Relaxed surfaces of MgLi2O2 (Ibca)

Miller indices refer to the conventional cell with roughly a = 9.2 Å, b = 9.2 Å, c = 9.2 Å. A slab's termination, or an adsorbate's site, needn't be the most stable one. Unless it was free, the lattice is the bulk crystal's, which may come from another functional.

A (101) slab (32 Li, 16 Mg and 32 O atoms), relaxed in r2SCAN with the first 36 atoms held:
80
Lattice="8.0309 0 0 2.6891 7.5673 0 0 0 26.3499" pbc="T T F"
Li 5.785 2.655 10.63
Mg 1.921 2.984 10.602
Li 3.638 1.139 10.695
O 3.88 3.075 10.662
Mg 4.621 4.89 10.723
O 9.24 6.859 10.662
Li 7.233 6.349 10.761
O 1.54 1.087 10.884
Li 7.387 3.971 12.009
Li 2.016 5.663 11.976
O 6.804 1.968 12.196
O 4.036 0.015 12.303
Mg 5.994 0.191 12.315
O 1.366 3.798 12.303
Mg 4.767 7.406 12.29
O 3.958 5.629 12.41
Li 0.715 1.933 12.629
Li 3.375 3.626 12.596
O 9.222 6.51 13.721
Li 3.529 1.247 13.845
O 1.522 0.738 13.943
Mg 6.14 2.707 13.882
O 6.882 4.522 13.943
Li 7.124 6.457 13.91
Mg 8.841 4.613 14.004
Li 4.977 4.942 13.975
Li 3.059 6.585 14.041
O 4.225 2.983 14.165
Li 8.697 1.899 15.257
Li 8.9 7.526 15.29
O 4.129 0.08 15.476
O 6.722 1.91 15.583
Mg 3.23 3.908 15.571
O 4.051 5.694 15.583
Mg 4.872 7.48 15.595
O 9.314 3.741 15.69
Li 5.411 3.531 6.968
Li 8.311 5.573 7.067
O 3.732 2.837 7.158
O 1.506 0.734 7.414
Li 1.841 2.848 7.389
O 6.804 4.642 7.37
Mg 3.408 6.543 7.422
Mg 3.406 1.033 7.553
Li 7.708 1.166 7.637
O 9.564 6.842 7.567
Li 3.515 3.779 8.734
Li 5.996 5.73 8.653
Mg 7.479 3.717 8.947
O 1.422 3.84 8.93
Mg 5.9 0.174 9.021
O 4.025 5.702 9.019
O 6.8 1.886 9.088
O 6.642 7.561 9.084
Li 9.979 5.642 9.324
Li 1.86 0.063 9.364
O 6.529 4.633 10.435
Li 7.706 1.039 10.593
Li 4.754 1.919 15.933
Li 7.231 3.845 15.902
O 1.184 0.841 17.003
Li 5.047 4.795 17.182
Li 3.161 6.485 17.17
Mg 7.314 6.758 17.152
O 9.268 6.823 17.187
Mg 7.292 1.068 17.26
Li 1.907 2.551 17.346
O 3.845 3.141 17.306
Li 8.977 4.914 17.254
O 6.92 4.857 17.571
Li 4.626 1.844 18.462
Li 2.086 0.142 18.555
O 4.215 5.825 18.671
O 4.018 0.068 18.773
O 6.512 1.858 18.844
Mg 7.521 3.456 18.794
O 1.351 3.748 18.783
Mg 3.143 4.285 18.78
Li 5.986 5.946 19.085
Li 5.873 0.127 19.209

A (100) slab (48 Li, 24 Mg and 48 O atoms), relaxed in r2SCAN:
120
Lattice="9.2627 0 0 0 9.2694 0 0 0 30.2972" pbc="T T F"
Li 1.157 5.758 7.354
Li 8.106 8.146 7.354
O 0 6.952 8.206
O 2.346 4.974 8.31
O 6.916 8.93 8.31
O 4.631 2.317 8.694
Mg 6.067 1.158 9.117
Mg 3.195 3.476 9.117
Li 3.52 5.951 9.279
Li 5.743 7.953 9.279
Mg 8.109 5.946 9.404
Mg 1.154 7.958 9.404
Li 1.34 5.389 9.786
Li 7.922 8.516 9.786
Li 3.709 1.224 9.885
Li 5.554 3.411 9.885
O 4.347 4.695 10.485
O 6.914 6.935 10.505
O 2.349 6.969 10.505
O 4.916 9.209 10.485
O 6.869 2.255 10.581
O 2.393 2.38 10.581
O 9.05 4.816 10.589
O 0.213 9.089 10.589
Li 5.806 5.565 11.417
Li 3.457 8.339 11.417
Li 8.066 0.989 11.475
Li 1.197 3.645 11.475
Mg 1.303 1.126 11.565
Mg 7.96 3.509 11.565
Li 5.651 1.403 11.78
Li 3.612 3.231 11.78
Mg 3.325 5.769 11.762
Mg 5.937 8.135 11.762
Li 8.24 6.038 11.917
Li 1.023 7.866 11.917
O 0 2.317 12.457
O 4.631 6.952 12.552
O 6.941 0.131 12.841
O 2.322 4.504 12.841
O 6.977 4.772 12.788
O 2.285 9.132 12.788
O 4.631 2.317 13.12
O 0 6.952 13.197
Mg 3.271 1.139 13.895
Li 8.255 1.458 13.86
Li 1.008 3.177 13.86
Mg 5.991 3.496 13.895
Li 5.655 6.057 13.857
Li 3.608 7.847 13.857
Mg 1.329 5.749 13.959
Mg 7.933 8.155 13.959
Li 5.782 0.962 14.227
Li 3.481 3.673 14.227
Li 8.104 5.574 14.275
Li 1.159 8.33 14.275
O 4.339 0.012 15.118
O 2.316 2.317 15.149
O 6.947 2.317 15.149
O 4.924 4.623 15.118
O 2.316 6.952 15.149
O 6.947 6.952 15.149
O 8.97 0.012 15.179
O 0.292 4.623 15.179
Li 3.473 5.574 16.022
Li 5.79 8.33 16.022
Li 1.151 0.962 16.07
Li 8.112 3.673 16.07
Mg 5.961 5.749 16.338
Mg 3.302 8.155 16.338
Mg 7.903 1.139 16.402
Li 3.624 1.458 16.437
Li 5.639 3.177 16.437
Mg 1.36 3.496 16.402
Li 1.023 6.057 16.44
Li 8.24 7.847 16.44
O 4.631 6.952 17.1
O 0 2.317 17.177
O 2.309 0.131 17.457
O 6.953 4.504 17.457
O 2.346 4.772 17.509
O 6.917 9.132 17.509
O 0 6.952 17.745
O 4.631 2.317 17.84
Li 3.608 6.038 18.38
Li 5.654 7.866 18.38
Li 1.019 1.403 18.517
Li 8.244 3.231 18.517
Mg 7.957 5.769 18.535
Mg 1.306 8.135 18.535
Mg 5.935 1.126 18.732
Mg 3.328 3.509 18.732
Li 3.435 0.989 18.822
Li 5.828 3.645 18.822
Li 1.175 5.565 18.88
Li 8.088 8.339 18.88
O 2.238 2.255 19.716
O 7.025 2.38 19.716
O 4.419 4.816 19.709
O 4.844 9.089 19.709
O 8.978 4.695 19.812
O 2.282 6.935 19.792
O 6.981 6.969 19.792
O 0.285 9.209 19.812
Li 8.34 1.224 20.412
Li 0.922 3.411 20.412
Li 5.972 5.389 20.511
Li 3.291 8.516 20.511
Mg 3.478 5.946 20.893
Mg 5.785 7.958 20.893
Li 8.151 5.951 21.018
Li 1.112 7.953 21.018
Mg 1.436 1.158 21.18
Mg 7.827 3.476 21.18
O 0 2.317 21.603
O 6.978 4.974 21.987
O 2.285 8.93 21.987
O 4.631 6.952 22.091
Li 5.788 5.758 22.943
Li 3.475 8.146 22.943

A (011) slab (32 Li, 16 Mg and 32 O atoms), relaxed in r2SCAN with the first 35 atoms held:
80
Lattice="8.0309 0 0 -2.6604 7.5774 0 0 0 26.2221" pbc="T T F"
O 3.833 2.59 10.576
O -1.512 6.379 10.576
O 6.6 1.014 10.683
Li 1.735 2.728 10.716
Li 5.701 2.905 10.671
Mg -0.517 4.698 10.674
Li -0.663 7.415 11.918
O 3.862 5.801 12.02
Li -0.412 2.026 12.061
Mg 1.903 5.703 12.068
O 4.008 0.005 12.214
O 6.693 3.794 12.214
O 1.493 1.787 12.409
Mg 3.452 1.886 12.36
Li 5.767 5.562 12.368
Li 6.018 0.173 12.51
Li 3.62 4.861 13.712
O -1.245 6.575 13.745
Mg 5.872 2.89 13.755
Li -0.346 4.684 13.757
Mg 0.752 0.827 13.95
O 6.867 1.21 13.852
Li 1.844 3.131 13.947
O 1.522 4.998 13.852
O 3.926 2.91 13.959
Li 0.697 6.932 13.992
Li 6.171 0.064 15.194
Li 3.308 1.613 15.337
O 6.533 3.908 15.296
Mg 5.976 5.788 15.344
O 1.333 1.901 15.49
O 4.018 5.69 15.49
Li -0.642 2.19 15.644
Mg 2.06 5.591 15.636
O 1.504 7.472 15.685
Li 0.764 1.062 7.194
O 4.25 2.82 7.347
Li 5.08 1.028 7.36
O 6.896 1.211 7.393
Li 6.112 3.014 7.43
O 1.572 5.006 7.367
Mg 0.33 6.414 7.356
Mg 3.383 4.488 7.456
O -1.509 6.779 7.502
Li 4.67 7.012 7.575
O 3.838 0.092 8.632
Li 0.833 3.824 8.605
Li 5.976 5.362 8.725
Mg 3.285 1.97 8.785
O 1.344 1.929 8.944
O 4.033 5.691 8.874
Li 2.085 5.984 9.045
Mg -0.603 1.828 9.13
O -1.137 3.708 9.11
Li -0.9 7.563 9.224
Li 4.659 0.65 10.427
Li 3.495 4.444 10.481
O 1.439 4.688 10.474
Mg 4.606 6.752 10.464
Li 4.529 3.743 15.757
Li -0.661 4.458 16.915
Li 0.821 0.648 17.005
Mg 1.954 2.942 17.033
O 6.739 0.905 17.064
O 3.856 2.64 17.103
O -1.481 6.384 17.138
O 1.216 4.731 17.189
Mg 4.758 0.922 17.267
Li 4.336 6.521 17.26
Li 0.444 6.578 17.346
Li 4.405 3.817 18.42
Mg 7.25 2.008 18.543
O 1.127 2.034 18.581
O -1.244 3.833 18.793
Mg -1.963 5.593 18.826
O 1.299 7.548 18.756
Li 0.656 3.992 18.852
O 4.201 5.602 18.915
Li 2.668 1.162 19.097
Li 2.565 6.31 19.136

A (110) slab (32 Li, 16 Mg and 32 O atoms), relaxed in r2SCAN with the first 34 atoms held:
80
Lattice="8.0309 0 0 -2.6814 7.57 0 0 0 26.2173" pbc="T T F"
O 3.952 2.698 10.637
Mg 3.478 4.594 10.552
O -1.404 6.483 10.637
Mg 5.898 2.884 10.723
O 6.558 1.041 10.832
Li 1.87 2.597 10.835
Li -0.386 4.783 10.823
Li 1.761 5.595 12.104
O 3.859 5.786 12.055
Mg -0.595 7.473 12.118
Li -0.32 1.984 12.274
O -1.312 3.765 12.277
Li 5.727 5.546 12.28
O 1.363 7.55 12.277
Mg 6.002 0.057 12.435
Li 3.646 1.934 12.45
O 1.548 1.744 12.499
Li 5.793 2.746 13.73
Li 3.537 4.933 13.719
O -1.152 6.489 13.722
Mg -0.491 4.645 13.831
O 6.811 1.047 13.917
O 1.455 4.832 13.917
Mg 1.929 2.935 14.002
Li 0.723 0.654 14.103
O 3.888 2.928 14.111
Li 0.855 6.828 14.115
O 6.544 3.888 15.334
Li -2.008 5.929 15.383
Mg 3.467 7.524 15.398
Li 3.383 1.527 15.553
O 1.373 1.867 15.556
Li -0.637 2.207 15.559
O 4.048 5.652 15.556
Li 2.928 3.915 6.914
Li 0.093 5.944 7.023
Li 0.701 1.117 7.239
O 4.233 2.745 7.241
O 6.82 0.924 7.356
Mg 4.919 1.008 7.417
O 1.44 4.822 7.364
O -1.508 6.683 7.545
Li 5.908 3.315 7.642
Mg 4.627 6.679 7.587
O 3.904 0.11 8.757
Li 3.316 2.232 8.844
Mg 0.771 3.732 8.795
Li 2.066 5.936 8.841
O 1.338 1.841 8.939
Li 6.035 5.35 9.139
O 4.098 5.679 9.071
Mg -0.678 7.547 9.11
Li 7.394 1.601 9.172
O -1.159 3.65 9.201
Li 4.561 0.674 10.438
O 1.51 4.554 10.444
Li 4.691 6.889 10.488
Mg 4.632 3.788 15.709
Li 2.06 5.361 15.724
O 1.555 7.406 15.785
Li -0.8 4.544 16.942
O 6.897 0.806 17.006
Li 2.088 3.052 17.035
Mg 0.838 0.782 17.101
O 3.998 2.732 17.231
O -1.338 6.479 17.219
O 1.147 4.726 17.328
Li 4.936 1.028 17.425
Li 4.502 6.371 17.37
Mg 0.653 6.613 17.364
Li 7.12 1.86 18.54
O 1.167 1.973 18.638
Mg 4.774 3.794 18.633
O 4.101 0.039 18.832
O -1.329 3.75 18.815
Mg 0.577 3.76 18.851
Li -1.85 5.768 18.944
O 4.322 5.573 19.031
Li 2.835 1.288 19.059
Li 2.817 6.54 19.301

A (112) slab (48 Li, 24 Mg and 48 O atoms), relaxed in r2SCAN with the first 43 atoms held:
120
Lattice="8.0309 0 0 -0.0287 13.117 0 0 0 25.2928" pbc="T T F"
Li 1.829 11.257 10.563
Li 7.354 6.533 10.945
Li 3.323 0.15 11.008
O 1.158 3.478 11.157
Li 3.606 9.642 11.223
Li 7.67 9.818 11.174
Li 7.091 3.428 11.347
O 1.333 6.535 11.285
O 1.319 13.094 11.285
Li 3.027 3.253 11.397
O 1.507 9.592 11.413
Li 3.343 6.538 11.625
Li 7.374 12.921 11.562
Li 0.837 1.813 12.007
O 6.785 1.615 12.108
O 6.771 8.173 12.108
O 6.518 11.258 12.119
Li 4.945 4.708 12.161
Mg 4.839 1.7 12.295
O 6.85 5.088 12.344
Mg 0.777 4.979 12.351
Li 0.682 7.987 12.501
Li 4.511 11.65 12.459
O 3.844 0.196 13.049
Mg 5.962 9.653 13.1
O 4.018 3.253 13.178
Mg 6.108 6.691 13.199
O 4.004 9.811 13.178
Mg 1.9 12.932 13.156
O 4.193 6.31 13.306
Mg 2.046 9.97 13.255
Li 3.496 7.973 13.896
Li 7.325 11.636 13.855
O 1.187 1.417 14.011
Mg 7.259 1.527 14.004
Mg 3.197 4.806 14.06
Li 3.092 1.798 14.194
O 1.251 4.891 14.247
O 1.49 8.365 14.236
O 1.237 11.449 14.247
Li 7.2 4.693 14.348
Li 4.665 13.085 14.73
Li 0.633 6.702 14.793
Li 4.606 5.194 6.748
Li 2.382 0.707 7.047
Li 3.257 8.145 7.157
O 3.503 6.363 7.492
Li 6.143 2.933 7.612
O 4.499 3.628 7.621
O 3.557 9.842 7.608
O 3.967 0.124 7.678
Li 2.778 4.45 7.732
Li 1.633 6.447 7.821
Li 1.745 9.83 7.883
Li 5.658 0.03 8.049
O 1.097 8.161 8.343
O 1.489 1.579 8.38
O 1.098 4.817 8.446
Mg 3.311 11.582 8.39
Mg 7.28 8.206 8.607
Li 3.412 1.544 8.75
Li 7.609 11.113 8.664
O 1.339 11.493 8.658
Li 7.337 5.128 8.855
Li 4.562 9.336 8.959
Mg 0.711 3.096 9.236
Mg 4.414 6.421 9.227
O 6.369 6.693 9.291
Mg 0.786 0.097 9.358
O 6.755 3.195 9.369
O 6.479 9.752 9.43
O 6.817 12.827 9.444
Mg 4.819 3.552 9.533
Li 1.941 5.108 10.134
Li 6.227 1.447 10.153
Mg 1.896 8.105 10.154
O 3.871 8.024 10.266
Mg 5.783 11.393 10.297
O 3.87 11.418 10.413
O 4.238 1.894 10.451
O 3.895 4.96 10.493
Li 5.704 8.176 10.598
Li 5.079 3.347 14.993
O 6.676 6.508 15.033
Li 4.398 10.004 15.025
O 6.474 10.035 14.959
O 6.636 13.075 14.974
Li 0.822 3.086 15.065
O 6.861 2.981 15.218
Li 0.32 9.667 15.186
Li 4.754 6.426 15.431
Li 0.612 13.052 15.4
Li 6.273 8.221 15.666
Li 2.232 11.068 15.907
O 4.036 1.519 15.961
O 3.792 4.664 15.981
O 4.215 8.392 16.013
O 4.117 11.612 16.028
Mg 6.063 11.616 16.051
Li 6.04 1.375 16.242
Mg 2.269 8.202 16.158
Li 1.738 5.105 16.345
Mg 3.119 3.014 16.709
O 1.137 6.767 16.774
Mg 3.237 13.1 16.809
O 1.325 9.743 16.919
O 1.277 3.069 16.972
Mg 7.253 6.336 17.017
O 1.422 12.717 17.166
Mg 7.313 3.237 17.253
Li 4.797 5.13 17.523
Mg 5.399 9.418 17.466
Li 0.678 1.269 17.636
O 6.669 8.088 17.578
Li 0.405 8.314 17.733
Mg 0.399 11.168 17.714
O 6.46 4.815 17.778
O 6.892 1.408 17.855
O 6.492 11.196 17.892
Li 6.409 12.991 18.541
